Relaxed structures: Fm-3m BaO(100) on F-43m ZnTe(100)

5 cells of BaO(100) on 4 of ZnTe(100), with [031] along [01-1]; the film is strained by −1.3% and −1.3% in the plane and +1.2% along its normal. The learned potential PET-MAD placed the film on the substrate, for up to three pairs of terminations. DFT then relaxed up to 6 Å on each side of the interface, with the rest of the substrate held and the rest of the film rigid, and the same atoms of each slab alone.

The interface (35 Ba, 35 O, 24 Te and 24 Zn atoms), relaxed in r2SCAN+rVV10:
118
Lattice="0 8.606 0 -8.606 0 0 0 0 50.4" pbc="T T F"
Zn -0.003 0.005 7.52
Zn -4.306 4.308 7.52
Te -4.299 1.874 7.564
Te -8.604 2.439 7.568
Te -8.602 6.177 7.564
Te -4.301 6.742 7.568
Zn -6.45 2.152 9.157
Zn -2.15 2.154 9.159
Zn -6.452 6.457 9.159
Zn -2.147 6.455 9.157
Te -6.468 0.002 10.695
Te -2.138 0 10.694
Te -6.441 4.303 10.694
Te -2.165 4.304 10.695
Zn -4.303 0 12.22
Zn 0 0 12.22
Zn -4.303 4.303 12.22
Zn 0 4.303 12.22
Te -4.303 2.151 13.741
Te 0 2.151 13.741
Te -4.303 6.455 13.741
Te 0 6.455 13.741
Zn -6.455 2.151 15.262
Zn -2.151 2.151 15.262
Zn -6.455 6.455 15.262
Zn -2.151 6.455 15.262
Te -6.455 0 16.784
Te -2.151 0 16.784
Te -6.455 4.303 16.784
Te -2.151 4.303 16.784
Zn -4.303 0 18.305
Zn 0 0 18.305
Zn -4.303 4.303 18.305
Zn 0 4.303 18.305
Te -4.34 2.147 19.791
Te -8.57 2.156 19.79
Te -8.556 6.457 19.852
Te -4.355 6.451 19.851
Zn -2.152 2.152 21.212
Zn -2.153 6.454 21.269
Zn -6.456 2.148 21.361
Zn -6.456 6.452 21.491
Te -1.898 0.028 22.756
Te -2.407 4.276 22.757
Te -6.41 0.079 23.02
Te -6.5 4.218 23.018
Zn -4.035 0.821 23.932
Zn -0.269 3.479 23.931
O -3.906 1.283 25.79
O -0.396 3.015 25.788
Ba -1.219 0.345 26.101
Ba -6.451 2.15 26.072
Ba -3.07 3.951 26.104
Ba -8.12 5.751 26.116
Ba -4.768 7.151 26.116
O -2.15 6.451 26.432
O -5.577 4.731 26.515
O -7.331 8.173 26.516
O -1.338 0.503 28.882
Ba -3.878 1.279 28.905
O -6.449 2.149 28.903
Ba -0.41 3.02 28.909
O -2.954 3.795 28.881
O -8.187 5.547 28.885
O -4.708 7.356 28.88
Ba -5.593 4.726 29.001
Ba -2.142 6.454 28.96
Ba -7.298 8.177 29.001
Ba -1.284 0.427 31.745
O -3.866 1.288 31.745
Ba -6.448 2.149 31.745
O -0.423 3.009 31.745
Ba -3.005 3.87 31.745
O -5.587 4.731 31.745
Ba -8.169 5.591 31.745
O -2.145 6.452 31.745
Ba -4.726 7.312 31.745
O -7.308 8.173 31.745
O -1.284 0.427 34.536
Ba -3.866 1.288 34.536
O -6.448 2.149 34.536
Ba -0.423 3.009 34.536
O -3.005 3.87 34.536
Ba -5.587 4.731 34.536
O -8.169 5.591 34.536
Ba -2.145 6.452 34.536
O -4.726 7.312 34.536
Ba -7.308 8.173 34.536
Ba -1.284 0.427 37.326
O -3.866 1.288 37.326
Ba -6.448 2.149 37.326
O -0.423 3.009 37.326
Ba -3.005 3.87 37.326
O -5.587 4.731 37.326
Ba -8.169 5.591 37.326
O -2.145 6.452 37.326
Ba -4.726 7.312 37.326
O -7.308 8.173 37.326
Ba -3.864 1.291 40.13
Ba -0.422 3.012 40.13
Ba -5.586 4.733 40.13
Ba -2.143 6.454 40.13
Ba -7.307 8.175 40.13
O -1.292 0.43 40.191
O -6.455 2.151 40.191
O -3.013 3.872 40.191
O -8.177 5.593 40.191
O -4.734 7.314 40.191
O -3.869 1.278 42.74
O -0.426 2.999 42.74
O -5.59 4.721 42.74
O -2.148 6.442 42.74
O -7.311 8.163 42.74
Ba -1.284 0.424 42.893
Ba -6.448 2.146 42.893
Ba -3.005 3.867 42.893
Ba -8.169 5.588 42.893
Ba -4.727 7.309 42.893

The strained slab of Fm-3m BaO(100) alone (35 Ba and 35 O atoms), relaxed in r2SCAN+rVV10:
70
Lattice="0 8.606 0 -8.606 0 0 0 0 30.24" pbc="T T F"
Ba -1.284 0.425 6.77
Ba -6.448 2.147 6.77
Ba -3.006 3.868 6.77
Ba -8.169 5.589 6.77
Ba -4.727 7.31 6.77
O -3.867 1.284 6.919
O -0.424 3.005 6.919
O -5.588 4.726 6.919
O -2.146 6.447 6.919
O -7.309 8.169 6.919
O -1.285 0.426 9.441
O -6.449 2.147 9.441
O -3.006 3.868 9.441
O -8.17 5.589 9.441
O -4.727 7.311 9.441
Ba -3.866 1.286 9.529
Ba -0.423 3.007 9.529
Ba -5.587 4.729 9.529
Ba -2.144 6.45 9.529
Ba -7.308 8.171 9.529
Ba -1.282 0.427 12.329
O -3.864 1.287 12.329
Ba -6.446 2.148 12.329
O -0.422 3.008 12.329
Ba -3.004 3.869 12.329
O -5.585 4.73 12.329
Ba -8.167 5.59 12.329
O -2.143 6.451 12.329
Ba -4.725 7.311 12.329
O -7.307 8.172 12.329
O -1.282 0.427 15.12
Ba -3.864 1.287 15.12
O -6.446 2.148 15.12
Ba -0.422 3.008 15.12
O -3.004 3.869 15.12
Ba -5.585 4.73 15.12
O -8.167 5.59 15.12
Ba -2.143 6.451 15.12
O -4.725 7.311 15.12
Ba -7.307 8.172 15.12
Ba -1.282 0.427 17.91
O -3.864 1.287 17.91
Ba -6.446 2.148 17.91
O -0.422 3.008 17.91
Ba -3.004 3.869 17.91
O -5.585 4.73 17.91
Ba -8.167 5.59 17.91
O -2.143 6.451 17.91
Ba -4.725 7.311 17.91
O -7.307 8.172 17.91
Ba -3.863 1.29 20.714
Ba -0.42 3.011 20.714
Ba -5.584 4.732 20.714
Ba -2.142 6.453 20.714
Ba -7.305 8.175 20.714
O -1.29 0.429 20.775
O -6.454 2.15 20.775
O -3.011 3.871 20.775
O -8.175 5.592 20.775
O -4.733 7.314 20.775
O -3.867 1.277 23.324
O -0.425 2.998 23.324
O -5.588 4.72 23.324
O -2.146 6.441 23.324
O -7.31 8.162 23.324
Ba -1.282 0.423 23.477
Ba -6.446 2.145 23.477
Ba -3.004 3.866 23.477
Ba -8.167 5.587 23.477
Ba -4.725 7.308 23.477

The interface (35 Ba, 35 O, 24 Te and 24 Zn atoms), relaxed in r2SCAN+rVV10:
118
Lattice="0 8.606 0 -8.606 0 0 0 0 51.84" pbc="T T F"
Te -4.298 2.135 6.577
Te -8.601 6.438 6.577
Zn -5.872 2.158 8.504
Zn -2.727 2.161 8.509
Zn -7.03 6.464 8.509
Zn -1.569 6.461 8.504
Te -6.455 0.009 9.9
Te -2.15 0.004 9.898
Te -6.453 4.307 9.898
Te -2.152 4.312 9.9
Zn 0 0.021 11.438
Zn -8.605 4.281 11.436
Zn -4.303 4.324 11.438
Zn -4.302 8.584 11.436
Te -4.303 2.151 12.95
Te 0 2.151 12.95
Te -4.303 6.455 12.95
Te 0 6.455 12.95
Zn -6.455 2.151 14.471
Zn -2.151 2.151 14.471
Zn -6.455 6.455 14.471
Zn -2.151 6.455 14.471
Te -6.455 0 15.992
Te -2.151 0 15.992
Te -6.455 4.303 15.992
Te -2.151 4.303 15.992
Zn -4.303 0 17.514
Zn 0 0 17.514
Zn -4.303 4.303 17.514
Zn 0 4.303 17.514
Te -4.303 2.151 19.035
Te 0 2.151 19.035
Te -4.303 6.455 19.035
Te 0 6.455 19.035
Zn -2.17 2.168 20.532
Zn -6.432 2.173 20.584
Zn -6.484 6.423 20.593
Zn -2.128 6.426 20.556
Te -2.114 0.01 22.032
Te -6.549 0.004 22.131
Te -2.082 4.274 22.098
Te -6.537 4.284 22.202
Zn -4.279 4.861 23.346
Zn -4.309 8.122 23.307
Zn -0.084 0.771 23.59
Zn -0.076 3.253 23.618
Te -3.934 6.531 25.203
Te -0.455 1.859 25.983
O -0.668 1.616 28.178
Ba -1.619 7.56 28.245
Ba -6.582 0.708 28.296
Ba -3.323 2.557 28.294
Ba -8.354 4.333 28.364
Ba -5.005 5.913 28.448
O -5.824 3.346 28.584
O -2.373 5.053 28.598
O -7.574 6.816 28.573
O -4.084 8.543 28.583
O -6.734 0.772 31.039
O -3.21 2.491 31.031
O -8.413 4.176 31.043
O -1.536 7.691 31.033
Ba -0.674 1.623 31.056
O -4.986 5.933 31.122
Ba -4.099 8.524 31.147
Ba -5.835 3.327 31.161
Ba -2.388 5.072 31.157
Ba -7.579 6.819 31.158
Ba -6.697 0.769 33.937
O -0.672 1.63 33.937
Ba -3.254 2.49 33.937
O -5.836 3.351 33.937
Ba -8.418 4.212 33.937
O -2.393 5.072 33.937
Ba -4.975 5.933 33.937
O -7.557 6.793 33.937
Ba -1.533 7.654 33.937
O -4.115 8.514 33.937
O -6.697 0.769 36.727
Ba -0.672 1.63 36.727
O -3.254 2.49 36.727
Ba -5.836 3.351 36.727
O -8.418 4.212 36.727
Ba -2.393 5.072 36.727
O -4.975 5.933 36.727
Ba -7.557 6.793 36.727
O -1.533 7.654 36.727
Ba -4.115 8.514 36.727
Ba -6.697 0.769 39.518
O -0.672 1.63 39.518
Ba -3.254 2.49 39.518
O -5.836 3.351 39.518
Ba -8.418 4.212 39.518
O -2.393 5.072 39.518
Ba -4.975 5.933 39.518
O -7.557 6.793 39.518
Ba -1.533 7.654 39.518
O -4.115 8.514 39.518
Ba -0.671 1.632 42.321
Ba -5.835 3.353 42.321
Ba -2.392 5.075 42.321
Ba -7.556 6.796 42.321
Ba -4.113 8.517 42.321
O -6.705 0.771 42.383
O -3.262 2.493 42.383
O -8.426 4.214 42.383
O -4.983 5.935 42.383
O -1.541 7.656 42.383
O -0.675 1.62 44.932
O -5.839 3.341 44.932
O -2.397 5.062 44.932
O -7.56 6.783 44.932
O -4.118 8.505 44.932
Ba -6.697 0.766 45.085
Ba -3.254 2.487 45.085
Ba -8.418 4.208 45.085
Ba -4.976 5.929 45.085
Ba -1.533 7.651 45.085
